Relaxed point defects in Li2SbIn3O8 (P4332)

Each is one defect in a periodic cell, named by the atoms that it adds and removes. Nearby atoms may have rearranged, and its site needn't be the most stable one. Unless it was free, the lattice is the bulk crystal's, which may come from another functional.

O in place of one Li atom (In24Li15O65Sb8, charge +1, atomic moments summing to 1.7 μB), loosely relaxed in r2SCAN:
112
Lattice="8.9392 8.9392 0 8.9392 0 -8.9392 0 8.9392 -8.9392" pbc="T T T"
Li 13.39 13.359 -17.824
Li 11.14 11.139 -15.676
Li 15.662 15.634 -15.622
Sb 10.067 7.809 -14.496
O 8.059 7.854 -14.483
O 10.025 9.818 -14.469
In 7.813 10.048 -14.521
In 14.504 12.276 -14.524
O 12.363 12.362 -14.456
In 12.295 14.504 -14.542
O 14.479 14.484 -14.304
Li 8.995 13.391 -13.46
Li 8.937 4.49 -13.398
Li 4.478 8.936 -13.385
Li 13.362 8.993 -13.428
O 10.009 7.86 -12.497
O 7.895 9.975 -12.379
O 5.63 7.589 -12.261
In 7.815 7.831 -12.281
In 10.03 10.076 -12.293
In 12.276 12.293 -12.314
O 14.483 12.515 -12.34
O 12.515 14.478 -12.335
Sb 14.525 14.525 -12.294
O 7.589 5.616 -12.248
O 10.134 12.223 -12.201
O 12.247 10.107 -12.053
Li 11.113 6.71 -11.177
Li 6.704 11.107 -11.168
Li 15.634 11.195 -11.153
Li 11.197 15.661 -11.184
O 5.618 5.63 -10.29
In 10.047 3.355 -10.062
In 7.833 5.596 -10.064
O 7.74 7.739 -10.138
In 14.347 7.805 -10.061
Sb 3.385 10.066 -10.068
O 10.272 10.106 -10.095
Sb 12.266 10.074 -10.051
O 12.252 12.072 -10.085
In 10.082 12.299 -10.058
In 7.814 14.342 -10.075
O 9.977 5.499 -9.986
In 5.597 7.814 -10.046
O 3.395 8.057 -10.026
O 12.237 8.056 -10.008
O 5.384 10.006 -10.02
O 14.281 9.975 -10.027
O 9.921 14.458 -9.977
O 7.852 3.394 -9.82
O 7.874 12.232 -9.825
Li 4.494 4.48 -8.942
Li 8.936 8.936 -8.941
O 3.411 10.026 -8.06
O 14.459 7.902 -7.957
O 12.337 10.024 -8.047
O 9.819 3.408 -7.851
O 7.86 5.383 -7.871
In 10.076 5.584 -7.852
O 5.499 7.891 -7.903
O 9.836 12.335 -7.855
O 7.851 14.28 -7.906
O 5.798 3.358 -7.756
Sb 7.811 3.383 -7.811
In 3.356 7.814 -7.833
In 12.3 7.822 -7.799
In 5.585 10.025 -7.802
In 14.513 10.071 -7.8
O 7.784 10.269 -7.768
O 5.83 12.242 -7.77
Sb 7.834 12.264 -7.806
In 10.078 14.512 -7.808
O 7.706 1.399 -7.731
O 3.283 5.657 -7.744
O 12.224 5.68 -7.746
O 10.107 7.782 -7.605
O 1.207 7.707 -7.54
Li 6.708 6.7 -6.766
Li 11.194 11.193 -6.686
O 7.787 3.334 -5.795
O 7.795 12.249 -5.806
O 5.657 1.195 -5.655
O 5.68 10.132 -5.653
In 5.594 3.336 -5.568
In 3.369 5.594 -5.604
O 1.181 5.796 -5.582
O 10.11 5.828 -5.634
O 3.144 7.787 -5.607
Sb 10.071 7.831 -5.609
O 12.07 7.792 -5.627
O 8.054 7.871 -5.641
In 7.823 10.077 -5.573
O 3.462 3.463 -5.477
O 10.026 9.833 -5.54
O 5.572 5.59 -5.327
O 9.977 7.848 -3.594
In 7.808 7.815 -3.531
O 5.591 3.612 -3.366
O 3.612 5.575 -3.351
O 7.903 9.92 -3.415
In 10.071 10.075 -3.364
O 1.196 3.28 -3.279
In 3.337 3.371 -3.345
Sb 5.593 5.592 -3.345
O 7.622 5.696 -3.252
O 5.688 7.622 -3.243
O 3.358 1.183 -3.141
O 5.693 5.686 -1.316
O 1.402 1.207 -1.23
O 3.335 3.144 -1.152
O 7.884 7.882 -1.045
O 8.62 8.619 -0.318

O in place of one Li atom (In24Li15O65Sb8, charge +3), loosely relaxed in r2SCAN:
112
Lattice="8.9392 8.9392 0 8.9392 0 -8.9392 0 8.9392 -8.9392" pbc="T T T"
Li 13.402 13.343 -17.816
Li 11.184 11.139 -15.655
Li 15.646 15.577 -15.609
O 8.071 7.825 -14.492
Sb 10.089 7.785 -14.475
O 9.999 9.798 -14.486
In 7.816 9.974 -14.474
In 14.501 12.271 -14.521
O 12.357 12.362 -14.454
In 12.298 14.503 -14.538
O 14.475 14.478 -14.299
Li 13.364 9.005 -13.436
Li 9.083 13.426 -13.405
Li 13.394 17.811 -13.367
O 10.007 7.858 -12.491
O 7.882 9.96 -12.365
O 7.595 5.613 -12.254
O 5.634 7.582 -12.256
In 7.816 7.815 -12.264
In 10.019 10.083 -12.29
In 12.275 12.294 -12.313
O 14.482 12.51 -12.336
O 12.515 14.479 -12.328
Sb 14.522 14.516 -12.294
O 10.128 12.226 -12.205
O 12.222 10.104 -12.064
Li 11.127 6.722 -11.184
Li 15.598 11.189 -11.184
Li 11.191 15.675 -11.176
Li 6.709 11.122 -11.135
O 5.633 5.622 -10.285
In 10.094 3.396 -10.115
In 7.836 5.621 -10.09
O 7.736 7.747 -10.129
In 14.329 7.811 -10.076
Sb 3.393 10.073 -10.064
O 10.237 10.112 -10.107
Sb 12.219 10.072 -10.066
O 12.229 12.071 -10.087
In 10.06 12.313 -10.065
O 9.969 5.51 -9.981
In 5.592 7.812 -10.047
O 3.39 8.068 -10.018
O 12.211 8.052 -10.013
O 5.385 10.005 -10.012
O 14.236 9.978 -10.014
In 7.809 14.383 -10.04
O 9.908 14.49 -9.965
O 7.875 3.37 -9.839
O 7.867 12.262 -9.815
Li 13.384 13.439 -9.025
Li 8.921 8.956 -8.938
O 17.487 9.072 -8.839
O 3.41 10.029 -8.058
O 12.263 10.009 -8.053
O 7.765 1.041 -8.017
O 14.417 7.885 -7.957
O 9.815 3.379 -7.889
Sb 7.843 3.457 -7.872
O 7.856 5.401 -7.876
O 5.497 7.889 -7.902
O 9.829 12.34 -7.857
O 7.849 14.292 -7.881
O 5.886 3.218 -7.797
In 10.088 5.597 -7.849
O 3.283 5.665 -7.752
O 12.216 5.657 -7.75
In 3.367 7.822 -7.829
In 12.25 7.794 -7.818
In 5.597 10.027 -7.799
In 14.386 10.03 -7.81
O 7.784 10.272 -7.765
O 5.825 12.243 -7.765
Sb 7.825 12.264 -7.798
In 10.074 14.499 -7.804
O 10.079 7.773 -7.606
O 1.203 7.715 -7.536
Li 6.709 6.744 -6.739
Li 11.15 11.177 -6.709
O 7.83 3.167 -5.918
O 7.792 12.249 -5.799
O 5.716 1.169 -5.72
In 5.633 3.317 -5.573
In 3.406 5.574 -5.615
O 1.212 5.784 -5.588
O 10.101 5.813 -5.641
O 3.154 7.775 -5.611
Sb 10.063 7.819 -5.611
O 12.061 7.783 -5.636
O 8.052 7.875 -5.618
O 5.679 10.128 -5.65
In 7.815 10.076 -5.573
O 3.513 3.432 -5.516
O 10.017 9.826 -5.541
O 5.622 5.546 -5.351
Li 8.94 13.417 -4.482
O 9.983 7.85 -3.591
In 7.821 7.832 -3.497
In 3.379 3.352 -3.377
O 5.635 3.592 -3.392
O 3.64 5.552 -3.381
Sb 5.619 5.58 -3.359
O 7.908 9.928 -3.391
In 10.082 10.071 -3.383
O 1.232 3.277 -3.313
O 5.698 7.613 -3.253
O 7.642 5.705 -3.235
O 3.359 1.171 -3.139
O 5.694 5.694 -1.326
O 1.393 1.233 -1.235
O 3.351 3.147 -1.175
O 7.823 8.368 -0.717

O in place of one Li atom (In24Li15O65Sb8, charge -1), loosely relaxed in r2SCAN:
112
Lattice="8.9392 8.9392 0 8.9392 0 -8.9392 0 8.9392 -8.9392" pbc="T T T"
Li 11.14 11.149 -15.662
Li 15.658 15.668 -15.646
Sb 10.075 7.812 -14.499
O 8.062 7.868 -14.461
In 7.826 10.067 -14.504
In 14.509 12.279 -14.503
In 12.288 14.515 -14.543
O 10.037 9.824 -14.443
O 12.36 12.373 -14.445
O 14.473 14.504 -14.301
Li 8.947 4.472 -13.4
Li 4.481 8.95 -13.398
Li 13.401 8.95 -13.402
O 10.012 7.85 -12.488
O 7.898 9.973 -12.356
In 7.817 7.827 -12.272
In 10.04 10.064 -12.276
In 12.267 12.306 -12.294
O 14.456 12.542 -12.345
O 12.504 14.501 -12.331
Sb 14.512 14.533 -12.288
O 7.583 5.619 -12.246
O 5.631 7.6 -12.245
O 10.126 12.205 -12.195
O 12.238 10.11 -12.038
Li 11.15 6.707 -11.18
Li 6.701 11.156 -11.163
Li 11.123 15.7 -11.131
Li 15.871 10.857 -10.931
O 5.619 5.634 -10.28
In 7.828 5.567 -10.07
O 7.747 7.724 -10.126
O 16.326 8.604 -10.093
Sb 3.389 10.077 -10.063
O 10.267 10.091 -10.077
O 12.23 12.077 -10.077
In 7.857 14.443 -10.09
In 10.077 3.348 -10.041
O 9.977 5.5 -9.984
In 5.604 7.814 -10.026
In 14.402 7.793 -10.046
O 3.417 8.068 -10.006
O 12.259 8.061 -9.996
O 5.396 10.014 -10.011
O 14.238 10.029 -10.001
Sb 12.272 10.082 -10.029
In 10.062 12.28 -10.04
O 10.013 14.38 -9.977
O 7.885 3.379 -9.795
O 7.864 12.281 -9.818
Li 4.48 4.466 -8.929
Li 8.936 8.933 -8.928
Li 4.479 13.394 -8.92
O 3.424 10.043 -8.049
O 12.341 10.034 -8.026
O 7.856 5.38 -7.869
O 5.508 7.905 -7.883
O 14.408 7.874 -7.894
O 7.849 14.294 -7.889
O 5.806 3.343 -7.763
Sb 7.823 3.372 -7.782
O 9.836 3.43 -7.825
In 10.068 5.602 -7.844
In 3.354 7.831 -7.81
In 12.285 7.838 -7.79
In 5.591 10.046 -7.796
In 14.58 10.019 -7.827
O 7.78 10.289 -7.776
O 5.819 12.26 -7.759
Sb 7.825 12.297 -7.803
O 9.825 12.349 -7.832
In 10.062 14.564 -7.845
O 7.752 1.415 -7.691
O 3.282 5.671 -7.74
O 12.21 5.684 -7.749
O 10.08 7.787 -7.594
O 1.218 7.74 -7.518
Li 6.715 6.702 -6.697
Li 11.177 11.183 -6.692
O 7.78 3.355 -5.765
O 7.784 12.256 -5.805
O 5.666 1.183 -5.661
O 5.674 10.138 -5.655
In 5.567 3.322 -5.59
In 3.354 5.576 -5.606
O 1.173 5.796 -5.586
O 10.103 5.824 -5.631
O 3.155 7.784 -5.583
Sb 10.057 7.829 -5.585
O 12.064 7.788 -5.629
O 10.044 9.839 -5.563
In 7.826 10.065 -5.579
O 3.435 3.44 -5.487
O 8.054 7.877 -5.546
O 5.548 5.555 -5.378
Li 8.933 4.485 -4.485
O 10.048 7.884 -3.606
O 7.971 10.013 -3.483
O 5.582 3.603 -3.397
O 3.619 5.57 -3.376
Sb 5.622 5.604 -3.388
In 10.106 10.091 -3.368
O 1.229 3.307 -3.267
In 3.365 3.387 -3.34
O 7.617 5.65 -3.324
O 5.667 7.601 -3.314
In 7.856 7.886 -3.312
O 3.397 1.197 -3.142
O 5.681 5.663 -1.356
O 1.432 1.221 -1.229
O 8.454 7.535 -1.227
O 3.366 3.161 -1.139

O in place of one Li atom (In24Li15O65Sb8, charge +2, atomic moments summing to 0.9 μB), loosely relaxed in r2SCAN:
112
Lattice="8.9392 8.9392 0 8.9392 0 -8.9392 0 8.9392 -8.9392" pbc="T T T"
Li 13.382 13.352 -17.818
Li 11.142 11.15 -15.667
Li 15.662 15.621 -15.623
Sb 10.079 7.811 -14.487
O 8.065 7.859 -14.484
O 10.022 9.82 -14.456
In 7.821 10.056 -14.522
In 14.506 12.278 -14.528
O 12.363 12.364 -14.451
In 12.291 14.506 -14.537
O 14.477 14.486 -14.305
Li 9.009 13.384 -13.466
Li 8.943 4.491 -13.406
Li 4.475 8.935 -13.385
Li 13.356 9 -13.438
O 10.003 7.86 -12.489
O 7.895 9.968 -12.373
O 7.59 5.622 -12.252
O 5.628 7.59 -12.265
In 7.809 7.823 -12.29
In 10.036 10.075 -12.279
In 12.283 12.29 -12.31
O 14.492 12.515 -12.34
O 12.514 14.475 -12.328
Sb 14.52 14.524 -12.3
O 10.132 12.223 -12.199
O 12.244 10.107 -12.051
Li 11.115 6.717 -11.176
Li 6.698 11.115 -11.154
Li 15.628 11.194 -11.154
Li 11.189 15.662 -11.19
O 5.625 5.632 -10.294
In 10.052 3.353 -10.056
In 7.831 5.591 -10.069
O 7.733 7.745 -10.143
In 5.582 7.809 -10.06
In 14.332 7.794 -10.071
Sb 3.395 10.071 -10.068
O 10.273 10.116 -10.091
O 12.258 12.074 -10.089
In 7.807 14.322 -10.086
O 9.973 5.497 -9.99
O 3.391 8.061 -10.02
O 12.228 8.057 -9.999
O 5.392 9.999 -10.01
O 14.282 9.967 -10.033
Sb 12.267 10.074 -10.047
In 10.091 12.307 -10.049
O 9.911 14.463 -9.97
O 7.857 3.394 -9.813
O 7.882 12.22 -9.82
Li 4.494 4.484 -8.942
Li 8.947 8.945 -8.934
O 3.417 10.023 -8.054
O 14.467 7.906 -7.968
O 12.343 10.033 -8.044
O 7.862 5.396 -7.876
In 10.084 5.598 -7.856
O 5.492 7.878 -7.908
O 7.842 14.277 -7.912
O 5.8 3.36 -7.756
Sb 7.81 3.4 -7.801
O 9.817 3.418 -7.849
In 3.344 7.827 -7.829
In 12.31 7.83 -7.788
In 5.599 10.025 -7.798
In 14.52 10.072 -7.817
O 7.788 10.265 -7.762
O 5.828 12.238 -7.774
Sb 7.832 12.258 -7.802
O 9.836 12.343 -7.847
In 10.055 14.522 -7.805
O 7.716 1.409 -7.728
O 3.277 5.669 -7.748
O 12.231 5.683 -7.744
O 10.117 7.787 -7.609
O 1.205 7.723 -7.535
Li 6.713 6.697 -6.758
Li 11.178 11.179 -6.696
O 7.789 3.335 -5.788
O 7.792 12.255 -5.804
O 5.67 1.191 -5.668
O 8.057 7.878 -5.652
O 5.684 10.132 -5.654
In 5.585 3.332 -5.571
In 3.368 5.594 -5.599
O 1.183 5.801 -5.584
O 10.107 5.825 -5.639
O 3.15 7.793 -5.608
Sb 10.074 7.829 -5.616
O 12.073 7.791 -5.62
In 7.828 10.087 -5.565
O 3.45 3.459 -5.483
O 10.029 9.832 -5.534
O 5.566 5.579 -5.338
O 9.968 7.84 -3.599
In 7.796 7.805 -3.547
O 5.579 3.599 -3.372
O 3.603 5.569 -3.358
Sb 5.584 5.582 -3.355
O 7.906 9.906 -3.407
In 10.073 10.057 -3.358
O 1.195 3.267 -3.274
In 3.335 3.369 -3.346
O 7.612 5.687 -3.261
O 5.681 7.61 -3.249
O 3.364 1.18 -3.139
O 5.691 5.678 -1.328
O 1.411 1.208 -1.225
O 3.337 3.145 -1.147
O 7.909 7.871 -1.026
O 8.618 8.646 -0.332

O in place of one Sb atom (In24Li16O65Sb7, charge +1, atomic moments summing to 1.6 μB), loosely relaxed in r2SCAN:
112
Lattice="8.9392 8.9392 0 8.9392 0 -8.9392 0 8.9392 -8.9392" pbc="T T T"
Li 8.95 8.945 -17.855
Li 11.148 11.16 -15.674
Li 15.671 15.652 -15.706
Sb 10.068 7.825 -14.568
O 8.056 7.868 -14.588
O 10.013 9.829 -14.474
In 7.798 10.061 -14.535
In 14.603 12.454 -14.515
In 12.453 14.609 -14.539
O 14.545 14.553 -14.502
O 12.444 12.465 -14.385
Li 13.393 8.928 -13.397
O 9.964 7.813 -12.561
In 7.732 7.697 -12.437
O 7.833 9.882 -12.396
In 12.163 12.184 -12.354
O 7.883 5.554 -12.315
O 5.579 7.915 -12.316
In 9.958 9.983 -12.259
O 10.063 12.153 -12.227
O 12.213 10.055 -12.079
O 14.373 12.716 -12.074
O 12.678 14.382 -12.062
O 14.117 14.147 -11.798
Li 11.17 6.686 -11.209
Li 6.666 11.16 -11.185
Li 15.788 11.01 -10.981
Li 11.022 15.817 -10.997
O 5.418 5.45 -10.381
O 7.645 7.624 -10.24
In 10.085 3.371 -10.068
In 7.858 5.538 -10.149
In 14.532 7.807 -10.057
In 5.568 7.855 -10.113
O 10.252 10.047 -10.104
Sb 12.265 10.021 -10.067
O 12.191 12.02 -10.129
In 10.02 12.275 -10.079
In 7.822 14.526 -10.071
O 9.991 5.506 -9.976
O 12.314 8.028 -10.028
O 3.39 8.059 -10.021
O 5.357 10.025 -10.012
O 14.278 10.001 -10.043
Sb 3.355 10.079 -10.048
O 9.97 14.433 -9.999
O 7.874 3.376 -9.85
O 7.855 12.304 -9.844
Li 8.908 8.898 -8.933
Li 13.249 13.234 -8.854
Li 4.494 13.412 -8.95
O 12.321 10.013 -8.066
O 5.518 7.902 -7.954
O 3.399 10.021 -8.041
O 9.819 3.401 -7.858
O 7.843 5.36 -7.935
O 14.438 7.908 -7.927
O 9.83 12.316 -7.878
O 7.872 14.284 -7.895
In 10.068 14.516 -7.856
O 7.768 1.355 -7.812
O 5.8 3.316 -7.804
Sb 7.809 3.357 -7.837
O 3.276 5.647 -7.764
In 10.084 5.573 -7.81
In 3.383 7.793 -7.832
In 12.297 7.806 -7.839
In 14.516 10.039 -7.828
In 5.568 10.068 -7.766
O 7.757 10.268 -7.772
O 5.827 12.263 -7.777
Sb 7.826 12.278 -7.838
O 12.219 5.674 -7.747
O 1.18 7.777 -7.632
O 10.089 7.754 -7.573
Li 6.715 6.688 -6.727
Li 11.152 11.155 -6.708
O 7.778 3.319 -5.835
O 7.825 12.247 -5.82
O 5.659 1.217 -5.699
O 1.18 5.818 -5.666
O 3.137 7.792 -5.652
In 5.566 3.348 -5.607
In 3.352 5.573 -5.613
O 10.202 5.81 -5.574
Sb 10.069 7.812 -5.565
O 12.079 7.814 -5.621
In 7.805 10.063 -5.557
O 5.664 10.267 -5.603
O 3.423 3.429 -5.525
O 8.061 7.864 -5.539
O 10.017 9.819 -5.53
O 5.54 5.555 -5.38
Li 8.908 4.47 -4.484
Li 13.353 9.043 -4.531
Li 9.028 13.375 -4.548
O 10.021 7.863 -3.554
In 3.348 3.36 -3.374
O 5.552 3.582 -3.418
O 3.583 5.544 -3.407
Sb 5.59 5.59 -3.373
O 7.904 9.981 -3.408
O 1.213 3.273 -3.271
O 7.596 5.621 -3.32
O 5.634 7.597 -3.329
In 7.823 7.831 -3.337
In 10.049 10.078 -3.349
O 3.314 1.182 -3.115
O 5.622 5.629 -1.365
O 1.352 1.159 -1.153
O 7.744 7.739 -1.199
O 3.317 3.138 -1.143

O in place of one Sb atom (In24Li16O65Sb7, charge -1, atomic moments summing to 1.7 μB), loosely relaxed in r2SCAN:
112
Lattice="8.9392 8.9392 0 8.9392 0 -8.9392 0 8.9392 -8.9392" pbc="T T T"
Li 8.961 8.957 -17.844
Li 11.159 11.165 -15.666
Li 15.663 15.646 -15.712
O 14.515 14.54 -14.653
O 8.045 7.86 -14.593
Sb 10.044 7.821 -14.54
O 10.014 9.826 -14.466
In 7.789 10.034 -14.507
O 12.399 12.42 -14.482
In 14.593 12.465 -14.534
In 12.45 14.599 -14.542
Li 13.38 8.932 -13.42
O 9.962 7.813 -12.553
In 7.645 7.635 -12.413
O 7.832 9.887 -12.392
In 12.153 12.151 -12.43
O 5.564 7.906 -12.256
O 14.323 12.659 -12.251
O 7.909 5.56 -12.24
In 9.928 9.956 -12.24
O 10.055 12.14 -12.235
O 12.657 14.309 -12.227
O 12.202 10.03 -12.088
O 14.075 14.073 -12.02
Li 11.076 6.682 -11.2
Li 6.67 11.07 -11.189
Li 15.747 11.098 -11.028
Li 11.103 15.778 -11.044
In 7.786 5.563 -10.15
O 7.721 7.719 -10.194
O 12.219 12.03 -10.165
In 10.061 3.392 -10.071
In 5.573 7.79 -10.134
In 14.527 7.809 -10.065
Sb 12.275 10.037 -10.078
O 14.288 10.005 -10.056
O 10.267 10.068 -10.093
In 10.056 12.291 -10.09
In 7.832 14.518 -10.082
O 12.317 8.04 -10.027
O 3.342 8.064 -9.99
O 5.336 10.025 -9.987
Sb 3.347 10.069 -10.037
O 9.983 14.443 -10.01
O 9.976 5.506 -9.944
O 5.625 5.644 -9.873
O 7.882 12.305 -9.853
O 7.878 3.341 -9.818
Li 8.871 8.872 -8.98
Li 4.478 13.409 -8.931
Li 13.391 13.374 -8.91
O 12.334 10.027 -8.074
O 3.385 10.031 -8.029
O 7.878 5.344 -7.865
O 5.512 7.938 -7.903
O 14.437 7.918 -7.943
O 9.85 12.328 -7.887
O 7.885 14.283 -7.915
In 10.071 14.528 -7.854
O 7.774 1.339 -7.786
O 5.817 3.303 -7.781
Sb 7.83 3.35 -7.82
O 9.835 3.384 -7.845
In 10.071 5.576 -7.813
O 12.201 5.689 -7.765
In 3.39 7.803 -7.819
In 12.295 7.816 -7.836
In 14.526 10.045 -7.83
In 5.574 10.067 -7.782
O 7.778 10.27 -7.777
O 5.846 12.254 -7.807
Sb 7.843 12.274 -7.844
O 3.267 5.655 -7.74
O 1.175 7.777 -7.614
O 10.086 7.771 -7.572
Li 6.703 6.69 -6.775
Li 11.161 11.163 -6.71
O 7.78 3.296 -5.812
O 7.843 12.253 -5.834
O 5.647 1.21 -5.697
O 1.172 5.812 -5.658
In 5.566 3.339 -5.604
In 3.338 5.568 -5.599
O 10.194 5.819 -5.573
O 3.125 7.782 -5.635
Sb 10.074 7.822 -5.571
O 12.074 7.832 -5.63
In 7.805 10.078 -5.564
O 5.668 10.269 -5.613
O 3.424 3.426 -5.511
O 8.062 7.875 -5.538
O 10.016 9.83 -5.521
O 5.533 5.55 -5.377
Li 4.476 0.045 -4.453
Li 0.04 4.504 -4.465
Li 8.919 4.452 -4.498
O 10.017 7.864 -3.557
In 3.348 3.347 -3.361
O 5.553 3.578 -3.415
O 3.582 5.536 -3.396
Sb 5.585 5.583 -3.374
O 7.898 9.983 -3.411
O 1.215 3.271 -3.274
O 7.594 5.621 -3.327
O 5.633 7.593 -3.334
In 7.822 7.834 -3.344
In 10.046 10.081 -3.336
O 3.305 1.177 -3.107
O 5.626 5.627 -1.368
O 7.74 7.732 -1.207
O 1.337 1.17 -1.149
O 3.308 3.139 -1.142

O in place of one Sb atom (In24Li16O65Sb7, charge -3), loosely relaxed in r2SCAN:
112
Lattice="8.9392 8.9392 0 8.9392 0 -8.9392 0 8.9392 -8.9392" pbc="T T T"
Li 8.963 8.971 -17.865
Li 13.378 13.397 -17.768
Li 11.233 11.225 -15.6
Li 15.714 15.731 -15.642
O 8.124 7.867 -14.553
Sb 10.12 7.856 -14.55
O 10.054 9.855 -14.51
In 7.818 10.023 -14.483
In 14.546 12.34 -14.354
O 12.416 12.413 -14.439
In 12.211 14.549 -14.342
O 14.441 14.828 -14.329
Li 13.402 9.054 -13.388
Li 9.061 13.432 -13.361
O 14.562 15.09 -12.875
O 5.681 7.609 -12.594
O 10.132 7.911 -12.566
O 7.919 9.869 -12.371
In 7.91 7.644 -12.309
In 10.073 10.077 -12.293
O 14.49 12.193 -12.331
O 11.932 14.442 -12.324
O 8.237 5.632 -12.191
O 10.128 12.167 -12.185
In 12.438 12.458 -12.167
O 12.245 10.125 -12.006
Li 11.015 6.624 -11.223
Li 6.738 11.061 -11.163
Li 15.578 11.184 -11.203
Li 11.095 15.611 -11.203
In 7.693 5.463 -10.217
O 7.696 7.733 -10.174
In 10.069 3.37 -10.073
In 5.562 7.626 -10.117
O 5.369 9.925 -10.064
Sb 3.375 10.017 -10.078
O 10.256 10.083 -10.068
In 10.049 12.317 -10.083
O 5.637 5.604 -9.97
In 14.502 7.827 -10.04
O 3.363 8.023 -10.041
O 12.309 8.04 -9.974
O 14.276 9.989 -9.983
Sb 12.262 10.058 -10.026
O 12.212 12.049 -9.966
In 7.804 14.545 -10.033
O 9.999 5.47 -9.922
O 9.921 14.463 -9.945
O 7.906 3.263 -9.81
O 7.838 12.338 -9.807
Li 4.535 4.494 -8.95
Li 8.883 8.901 -8.997
O 3.416 10.011 -8.079
O 12.332 9.992 -8.008
O 7.874 5.302 -7.882
O 5.52 7.92 -7.911
O 14.454 7.892 -7.896
O 9.811 12.358 -7.854
O 7.844 14.326 -7.85
O 7.783 1.305 -7.754
Sb 7.856 3.323 -7.82
O 9.861 3.357 -7.84
In 10.051 5.58 -7.836
In 3.416 7.784 -7.85
In 12.298 7.779 -7.79
In 5.597 10.044 -7.826
In 14.527 10.035 -7.802
O 7.773 10.313 -7.784
Sb 7.804 12.314 -7.793
In 10.074 14.538 -7.83
O 5.841 3.278 -7.749
O 3.275 5.648 -7.734
O 5.809 12.29 -7.705
O 12.205 5.667 -7.628
O 1.202 7.793 -7.623
O 10.064 7.799 -7.618
Li 6.713 6.678 -6.833
Li 11.15 11.152 -6.735
O 7.807 3.272 -5.797
O 7.811 12.281 -5.798
O 5.663 1.19 -5.656
O 1.219 5.84 -5.654
O 9.989 5.858 -5.67
O 3.183 7.795 -5.663
O 5.661 10.135 -5.703
In 5.608 3.334 -5.589
In 3.371 5.569 -5.607
Sb 9.994 7.844 -5.621
O 11.99 7.85 -5.632
O 7.992 7.901 -5.569
O 9.974 9.856 -5.554
In 7.765 10.092 -5.551
O 3.458 3.418 -5.517
O 5.551 5.539 -5.349
Li 13.342 8.933 -4.559
Li 0.074 4.493 -4.438
O 9.953 7.88 -3.605
In 3.368 3.317 -3.375
O 5.571 3.567 -3.395
O 3.58 5.511 -3.396
O 7.897 9.967 -3.417
In 10.036 10.052 -3.355
O 1.252 3.228 -3.282
Sb 5.578 5.576 -3.343
O 7.579 5.628 -3.284
O 5.613 7.582 -3.308
In 7.793 7.84 -3.349
O 3.327 1.133 -3.15
O 5.598 5.631 -1.334
O 1.366 1.141 -1.175
O 3.339 3.091 -1.166
O 7.712 7.749 -1.195

O in place of one Sb atom (In24Li16O65Sb7, charge -5), loosely relaxed in r2SCAN:
112
Lattice="8.9392 8.9392 0 8.9392 0 -8.9392 0 8.9392 -8.9392" pbc="T T T"
Li 13.811 13.836 -16.936
Li 11.23 11.267 -15.587
Li 15.654 15.639 -15.642
O 14.431 14.396 -15.007
Sb 10.055 7.837 -14.566
O 8.064 7.851 -14.586
O 10.029 9.825 -14.52
In 7.786 10.021 -14.464
O 12.403 12.389 -14.419
In 14.588 12.403 -14.371
In 12.486 14.641 -14.316
Li 13.422 9.032 -13.403
Li 9.919 13.814 -12.965
O 10.037 7.875 -12.595
O 5.744 8.283 -12.542
O 7.966 9.922 -12.367
O 11.762 14.357 -12.387
In 7.751 7.668 -12.342
In 10.087 10.026 -12.295
O 14.524 12.263 -12.307
O 8.304 5.671 -12.176
O 5.308 6.859 -12.156
O 10.204 12.103 -12.154
In 12.452 12.39 -12.231
O 12.275 10.08 -12.027
Li 10.298 6.198 -11.592
Li 6.719 11.013 -11.183
Li 15.584 11.17 -11.204
Li 11.189 15.668 -11.21
In 7.655 5.451 -10.21
In 5.5 7.622 -10.165
O 7.659 7.701 -10.189
In 14.53 7.826 -10.06
Sb 3.345 10.018 -10.074
O 10.296 10.055 -10.072
In 10.088 12.272 -10.081
In 7.824 14.511 -10.064
In 10.075 3.356 -10.038
O 3.294 8.023 -10.029
O 12.374 8.071 -9.961
O 5.329 9.93 -10.043
Sb 12.299 10.046 -10.042
O 14.317 10.005 -10.002
O 12.259 12.04 -9.993
O 9.952 14.431 -9.977
O 9.896 5.435 -9.882
O 7.892 3.235 -9.824
O 7.9 12.292 -9.835
O 5.717 5.641 -9.494
Li 8.884 8.841 -8.989
Li 13.439 13.316 -8.924
O 3.371 10.011 -8.071
O 12.351 10.02 -8.019
O 7.909 5.241 -7.853
O 5.443 7.948 -7.936
O 14.462 7.887 -7.92
O 9.861 12.317 -7.867
O 7.884 14.265 -7.896
O 7.784 1.26 -7.781
O 5.829 3.261 -7.775
Sb 7.86 3.278 -7.825
O 9.862 3.321 -7.834
In 10.041 5.573 -7.776
In 3.363 7.803 -7.849
In 12.287 7.794 -7.814
In 5.579 10.04 -7.83
In 14.537 10.019 -7.809
O 7.81 10.247 -7.799
O 5.885 12.181 -7.791
Sb 7.846 12.245 -7.823
In 10.074 14.505 -7.849
O 3.264 5.644 -7.721
O 12.133 5.724 -7.632
Li 6.252 6.216 -7.617
O 1.157 7.758 -7.639
O 10.07 7.827 -7.603
Li 11.169 11.139 -6.717
O 7.763 3.209 -5.842
O 7.885 12.226 -5.826
O 5.638 1.226 -5.687
O 1.183 5.814 -5.657
O 3.125 7.781 -5.667
O 5.669 10.164 -5.695
In 5.608 3.35 -5.601
In 3.346 5.566 -5.59
O 10.118 5.907 -5.64
Sb 10.063 7.865 -5.601
O 12.063 7.917 -5.633
In 7.773 10.057 -5.571
O 3.44 3.409 -5.514
O 8.079 7.935 -5.517
O 10.02 9.885 -5.536
O 5.511 5.521 -5.363
Li 13.307 9.082 -4.571
Li 8.93 13.385 -4.486
O 10.004 7.896 -3.572
In 3.368 3.314 -3.361
O 5.571 3.566 -3.399
O 3.574 5.492 -3.412
Sb 5.584 5.577 -3.352
In 7.821 7.829 -3.364
O 7.884 9.973 -3.415
O 1.226 3.279 -3.274
O 7.587 5.647 -3.284
O 5.62 7.589 -3.333
In 10.011 10.087 -3.348
O 3.276 1.141 -3.153
O 5.644 5.654 -1.346
O 1.324 1.125 -1.171
O 3.283 3.056 -1.201
O 7.745 7.737 -1.205
Li 0.004 0.009 -0.005
